Relaxed structures from a DFT study of gaseous FNO; name: nitrosyl fluoride

They can include metastable forms and fragments. An ion may have rearranged or come apart. Learned potentials proposed many of the starting structures.

The neutral form of NOF (1 F, 1 N and 1 O atoms, singlet), relaxed in ωB97X-D3(BJ):
3
pbc="F F F"
N -0.44 0.252 -0.018
O 0.229 0.428 -0.912
F 0.211 -0.68 0.93

The cation of NOF (1 F, 1 N and 1 O atoms, charge +1, doublet), relaxed in ωB97X-D3(BJ):
3
pbc="F F F"
N -0.581 0.482 -0.337
O 0.123 0.603 -1.117
F 0.458 -1.085 1.454

The anion of NOF (1 F, 1 N and 1 O atoms, charge -1, doublet), relaxed in ωB97X-D3(BJ):
3
pbc="F F F"
N -0.477 0.387 -0.23
O 0.402 0.396 -1.006
F 0.075 -0.784 1.236
